Relaxed structures: P4/mmm Sr2Nb5O9(001) on C2/m Ni3Sn4(001)

4 cells of Sr2Nb5O9(001) on 3 of Ni3Sn4(001), with [010] along [1-30]; the film is strained by +3.6% and +3.5% in the plane and −1.9% along its normal. The learned potential PET-MAD placed the film on the substrate, for up to three pairs of terminations. DFT then relaxed up to 6 Å on each side of the interface, with the rest of the substrate held and the rest of the film rigid, and the same atoms of each slab alone.

The interface (20 Nb, 27 Ni, 36 O, 36 Sn and 8 Sr atoms), relaxed in r2SCAN+rVV10:
127
Lattice="-6.0609 -6.0676 0 6.0609 -6.0676 0 0 0 40.32" pbc="T T F"
Sn -2.021 -9.985 7.242
Sn 2.02 -9.985 7.242
Sn 0 -3.917 7.242
Ni 0 -11.572 7.33
Ni -2.02 -5.504 7.33
Ni 2.02 -5.504 7.33
Sn -4.042 -7.096 7.702
Sn -0.002 -7.096 7.702
Sn 4.039 -7.096 7.702
Ni -0.001 -9.399 8.751
Ni -2.022 -3.331 8.751
Ni 2.019 -3.331 8.751
Sn 0 -11.771 9.777
Sn -2.02 -5.703 9.777
Sn 2.021 -5.703 9.777
Sn -2.021 -8.942 10.3
Sn 2.019 -8.942 10.3
Sn -0.001 -2.874 10.3
Ni -4.04 -7.268 10.467
Ni 0 -7.268 10.467
Ni 4.041 -7.268 10.467
Ni -2.02 -6.859 12.1
Ni 2.02 -6.859 12.1
Ni 0 -0.791 12.1
Sn -4.041 -5.152 12.216
Sn 0 -5.152 12.216
Sn 4.041 -5.152 12.216
Sn 0 -8.427 12.847
Sn -2.02 -2.36 12.847
Sn 2.02 -2.36 12.847
Ni 0 -10.773 13.789
Ni -2.02 -4.705 13.789
Ni 2.02 -4.705 13.789
Sn -2.02 -7.05 14.73
Sn 2.02 -7.05 14.73
Sn 0 -0.982 14.73
Sn -4.041 -4.257 15.362
Sn 0 -4.258 15.362
Sn 4.041 -4.257 15.362
Ni 0 -8.619 15.477
Ni -2.02 -2.551 15.477
Ni 2.02 -2.551 15.477
Ni -2.028 -8.207 17.13
Ni 2.023 -8.208 17.124
Ni 0.005 -2.14 17.138
Sn -4.042 -6.524 17.302
Sn 0.009 -6.521 17.295
Sn 4.034 -6.524 17.29
Sn -0.013 -9.807 17.75
Sn -2.005 -3.742 17.768
Sn 2.018 -3.723 17.843
Ni -2.018 -6.103 18.796
Ni 2.026 -6.09 18.83
Ni -0.008 -0.029 18.797
Sn 2.029 -8.485 19.802
Sn -2.015 -8.426 19.865
Sn -0.012 -2.353 19.863
Ni -0.023 -10.032 20.17
Ni -1.976 -3.979 20.202
Ni 2.006 -3.911 20.304
Sn -0.003 -5.667 20.387
Sn 4.043 -5.577 20.371
Sn -4.04 -5.508 20.382
Sr 2.181 -7.009 22.99
Sr -0.732 -9.975 23.168
Sr -3.855 -7.305 23.189
Sr -0.893 -3.895 23.165
O -1.449 -7.564 23.413
O 4.518 -7.563 23.419
O 1.555 -3.662 23.383
O 1.625 -9.437 23.457
O -5.564 -5.861 24.742
O -2.513 -5.215 24.814
O 0.552 -5.909 24.87
O 3.563 -5.239 24.867
Nb -0.878 -7.132 25.133
Nb 2.133 -4.012 25.125
Nb -3.888 -3.937 25.14
Nb -0.903 -1.04 25.106
O -2.968 -8.5 25.429
O 0.12 -2.586 25.412
O 0.076 -8.692 25.508
O 3.22 -8.537 25.604
O 1.639 -10.431 26.946
O -1.399 -6.756 26.947
O 4.759 -6.743 26.958
O 1.646 -4.334 26.956
Sr -1.091 -10.173 27.283
Sr -4.136 -7.001 27.27
Sr 1.933 -6.998 27.285
Sr -1.101 -4.073 27.27
O 0.291 -11.616 28.863
O -2.739 -8.583 28.863
O 0.292 -8.581 28.862
O 3.322 -8.583 28.863
O -2.739 -5.547 28.862
O 0.292 -5.549 28.863
O 3.322 -5.547 28.862
O 0.292 -2.513 28.862
Nb 1.807 -10.098 29.05
Nb -1.223 -7.064 29.05
Nb 4.838 -7.064 29.05
Nb 1.807 -4.03 29.05
O -1.224 -10.1 30.918
O -4.255 -7.066 30.918
O 1.806 -7.066 30.918
O -1.224 -4.032 30.918
Nb 0.288 -11.614 31.02
Nb -2.742 -8.58 31.02
Nb 0.299 -8.587 31.019
Nb 3.319 -8.58 31.02
Nb -2.732 -5.554 31.019
Nb 3.329 -5.554 31.019
Nb 0.288 -5.546 31.02
Nb 0.299 -2.52 31.019
Nb 1.813 -10.09 32.916
Nb -1.218 -7.056 32.916
Nb 4.843 -7.056 32.916
Nb 1.813 -4.022 32.916
O 0.287 -11.617 33.048
O -2.744 -8.583 33.048
O 0.296 -8.578 33.047
O 3.317 -8.583 33.048
O -2.735 -5.544 33.047
O 0.287 -5.549 33.048
O 3.326 -5.544 33.047
O 0.296 -2.51 33.047

The strained slab of P4/mmm Sr2Nb5O9(001) alone (20 Nb, 36 O and 8 Sr atoms), relaxed in r2SCAN+rVV10:
64
Lattice="-6.0609 -6.0676 0 6.0609 -6.0676 0 0 0 23.04" pbc="T T F"
O 1.673 -9.757 6.616
O -1.357 -7.427 6.616
O 1.673 -3.69 6.616
O -1.358 -1.36 6.616
Sr -0.904 -9.9 6.981
Sr -3.934 -7.285 6.981
Sr 2.127 -7.285 6.981
Sr -0.904 -3.832 6.981
O -5.612 -5.63 8.294
O 0.449 -5.63 8.294
O -2.582 -5.487 8.294
O 3.479 -5.487 8.294
Nb -0.996 -7.033 8.461
Nb 5.065 -7.033 8.461
Nb -4.026 -4.084 8.461
Nb 2.035 -4.084 8.461
O -2.615 -8.698 8.628
O 0.416 -8.486 8.628
O -2.615 -2.631 8.628
O 0.416 -2.419 8.627
O 1.784 -10.247 10.36
O -1.246 -6.936 10.36
O 4.816 -6.936 10.36
O 1.784 -4.179 10.36
Sr -1.185 -10.107 10.722
Sr -4.216 -7.083 10.722
Sr 1.845 -7.083 10.722
Sr -1.185 -4.039 10.722
O 0.297 -11.629 12.253
O -2.734 -8.595 12.253
O 0.297 -8.593 12.252
O 3.327 -8.595 12.253
O -2.734 -5.559 12.252
O 0.297 -5.561 12.253
O 3.327 -5.559 12.252
O 0.297 -2.526 12.252
Nb 1.813 -10.111 12.439
Nb -1.217 -7.077 12.439
Nb 4.843 -7.077 12.439
Nb 1.813 -4.043 12.439
O -1.219 -10.112 14.308
O -4.25 -7.079 14.308
O 1.811 -7.079 14.308
O -1.219 -4.045 14.308
Nb 0.294 -11.626 14.41
Nb -2.737 -8.593 14.41
Nb 0.304 -8.6 14.408
Nb 3.324 -8.593 14.41
Nb -2.726 -5.566 14.408
Nb 0.294 -5.559 14.41
Nb 3.335 -5.566 14.408
Nb 0.304 -2.532 14.408
Nb 1.818 -10.102 16.305
Nb -1.212 -7.068 16.305
Nb 4.849 -7.068 16.305
Nb 1.818 -4.035 16.305
O 0.292 -11.629 16.437
O -2.738 -8.596 16.437
O 0.301 -8.59 16.437
O 3.323 -8.596 16.437
O -2.729 -5.557 16.437
O 0.292 -5.562 16.437
O 3.332 -5.557 16.437
O 0.301 -2.523 16.437

The interface (20 Nb, 27 Ni, 36 O, 36 Sn and 8 Sr atoms), relaxed in r2SCAN+rVV10:
127
Lattice="-6.0609 -6.0676 0 6.0609 -6.0676 0 0 0 38.4" pbc="T T F"
Sn -2.021 -9.985 6.515
Sn 2.02 -9.985 6.515
Sn 0 -3.917 6.515
Ni 0 -11.572 6.603
Ni -2.02 -5.504 6.603
Ni 2.02 -5.504 6.603
Sn -4.042 -7.096 6.975
Sn -0.002 -7.096 6.975
Sn 4.039 -7.096 6.975
Ni -0.001 -9.399 8.024
Ni -2.022 -3.331 8.024
Ni 2.019 -3.331 8.024
Sn 0 -11.771 9.05
Sn -2.02 -5.703 9.05
Sn 2.021 -5.703 9.05
Sn -2.021 -8.942 9.573
Sn 2.019 -8.942 9.573
Sn -0.001 -2.874 9.573
Ni -4.04 -7.268 9.74
Ni 0 -7.268 9.74
Ni 4.041 -7.268 9.74
Ni -2.02 -6.859 11.373
Ni 2.02 -6.859 11.373
Ni 0 -0.791 11.373
Sn -4.041 -5.152 11.489
Sn 0 -5.152 11.489
Sn 4.041 -5.152 11.489
Sn 0 -8.427 12.12
Sn -2.02 -2.36 12.12
Sn 2.02 -2.36 12.12
Ni 0 -10.773 13.062
Ni -2.02 -4.705 13.062
Ni 2.02 -4.705 13.062
Sn -2.02 -7.05 14.003
Sn 2.02 -7.05 14.003
Sn 0 -0.982 14.003
Sn -4.041 -4.257 14.634
Sn 0 -4.258 14.634
Sn 4.041 -4.257 14.634
Ni 0 -8.619 14.75
Ni -2.02 -2.551 14.75
Ni 2.02 -2.551 14.75
Ni -2.05 -8.219 16.412
Ni 2.049 -8.22 16.411
Ni 0 -2.167 16.428
Sn -4.048 -6.517 16.486
Sn -0.001 -6.513 16.496
Sn 4.048 -6.517 16.485
Sn -0.001 -9.729 17.064
Sn -2.011 -3.701 17.209
Sn 2.01 -3.701 17.21
Ni 0 -12.088 18.022
Ni -2.027 -6.084 18.037
Ni 2.025 -6.086 18.035
Sn 0 -2.255 19.078
Sn -2.066 -8.377 19.161
Sn 2.065 -8.378 19.16
Sn -4.055 -5.487 19.425
Sn 4.053 -5.49 19.422
Ni -0.001 -9.893 19.534
Sn 0 -5.752 19.519
Ni -1.892 -3.961 19.85
Ni 1.893 -3.962 19.853
Nb 0.004 -8.569 21.947
O -1.557 -3.988 21.938
O 1.568 -3.984 21.937
O -1.53 -7.019 22.005
O 1.542 -7.023 22.003
Nb -3.05 -5.529 22.032
Nb 3.056 -5.526 22.033
Nb 0.002 -2.459 21.984
O -1.492 -10.073 22.055
O 1.505 -10.069 22.058
O -4.563 -7.058 22.052
O 4.577 -7.051 22.052
Nb -1.489 -10.052 24.049
Nb -1.501 -7.054 24.023
Nb 1.516 -7.046 24.022
Nb -1.501 -3.985 24.002
Nb 1.518 -3.992 24.004
O 0.006 -11.585 24.118
Nb 1.506 -10.059 24.051
O -3.024 -8.553 24.09
O 3.036 -8.552 24.09
Nb -4.551 -7.039 24.059
Nb 4.566 -7.048 24.059
O 0.005 -5.512 24.051
Nb 0 -8.548 25.989
Nb -3.023 -5.525 25.978
Nb 3.022 -5.525 25.976
Nb 0 -2.492 25.976
O -1.508 -4.011 26.146
O 1.517 -4.004 26.146
O -1.523 -10.071 26.198
O 1.533 -10.059 26.2
O -4.535 -7.044 26.205
O -1.5 -7.022 26.178
O 1.512 -7.032 26.177
O 4.546 -7.031 26.204
Sr 0.051 -11.555 27.78
Sr -2.979 -8.521 27.78
Sr 3.082 -8.521 27.78
Sr 0.051 -5.487 27.78
O -0.044 -8.579 28.056
O -3.075 -5.546 28.056
O 2.986 -5.546 28.056
O -0.044 -2.512 28.056
O -1.489 -10.037 29.947
O -4.519 -7.003 29.947
O 1.542 -7.003 29.947
O -1.489 -3.969 29.947
O 1.655 -9.915 29.987
Nb 0.121 -8.427 29.974
O -1.376 -6.881 29.987
O 4.685 -6.881 29.987
Nb -2.91 -5.393 29.974
Nb 3.151 -5.393 29.974
O 1.655 -3.847 29.987
Nb 0.12 -2.36 29.974
Sr 0.243 -11.346 31.479
Sr -2.788 -8.312 31.479
Sr 3.273 -8.312 31.479
Sr 0.243 -5.278 31.479
O -0.179 -8.707 31.851
O -3.209 -5.673 31.851
O 2.851 -5.673 31.851
O -0.179 -2.639 31.851

The strained slab of P4/mmm Sr2Nb5O9(001) alone (20 Nb, 36 O and 8 Sr atoms), relaxed in r2SCAN+rVV10:
64
Lattice="-6.0609 -6.0676 0 6.0609 -6.0676 0 0 0 23.04" pbc="T T F"
O -1.515 -10.039 6.609
O 1.515 -10.038 6.61
O -4.547 -7.004 6.609
O -1.515 -7.003 6.61
O 1.514 -7.005 6.609
O 4.546 -7.003 6.61
O -1.516 -3.971 6.609
O 1.515 -3.97 6.61
Nb -0.005 -8.524 6.72
Nb -3.035 -5.49 6.72
Nb 3.026 -5.491 6.72
Nb -0.005 -2.457 6.72
Nb -1.511 -10.033 8.627
Nb 1.515 -10.039 8.627
Nb -4.541 -7 8.627
Nb -1.515 -7.005 8.627
Nb 1.52 -7 8.627
Nb 4.546 -7.005 8.627
Nb -1.511 -3.966 8.627
Nb 1.515 -3.972 8.627
O 0 -11.555 8.704
O -3.031 -8.521 8.704
O 3.03 -8.521 8.704
O 0 -5.488 8.704
Nb -0.008 -8.527 10.59
Nb -3.038 -5.493 10.59
Nb 3.022 -5.493 10.59
Nb -0.008 -2.459 10.59
O -1.521 -10.045 10.781
O 1.516 -10.034 10.78
O -4.552 -7.011 10.781
O -1.514 -7 10.78
O 1.509 -7.011 10.781
O 4.547 -7 10.78
O -1.521 -3.977 10.781
O 1.516 -3.967 10.78
Sr 0.044 -11.525 12.374
Sr -2.986 -8.492 12.374
Sr 3.075 -8.492 12.374
Sr 0.044 -5.458 12.374
O -0.051 -8.55 12.65
O -3.082 -5.516 12.65
O 2.979 -5.516 12.65
O -0.051 -2.482 12.65
O -1.496 -10.007 14.54
O -4.526 -6.973 14.54
O 1.535 -6.973 14.54
O -1.496 -3.939 14.54
O 1.648 -9.885 14.581
Nb 0.114 -8.398 14.567
O -1.382 -6.851 14.581
O 4.679 -6.851 14.581
Nb -2.917 -5.364 14.567
Nb 3.144 -5.364 14.567
O 1.648 -3.818 14.581
Nb 0.114 -2.33 14.567
Sr 0.236 -11.316 16.073
Sr -2.794 -8.283 16.073
Sr 3.266 -8.283 16.073
Sr 0.236 -5.249 16.073
O -0.186 -8.677 16.445
O -3.216 -5.644 16.445
O 2.845 -5.644 16.445
O -0.186 -2.61 16.445
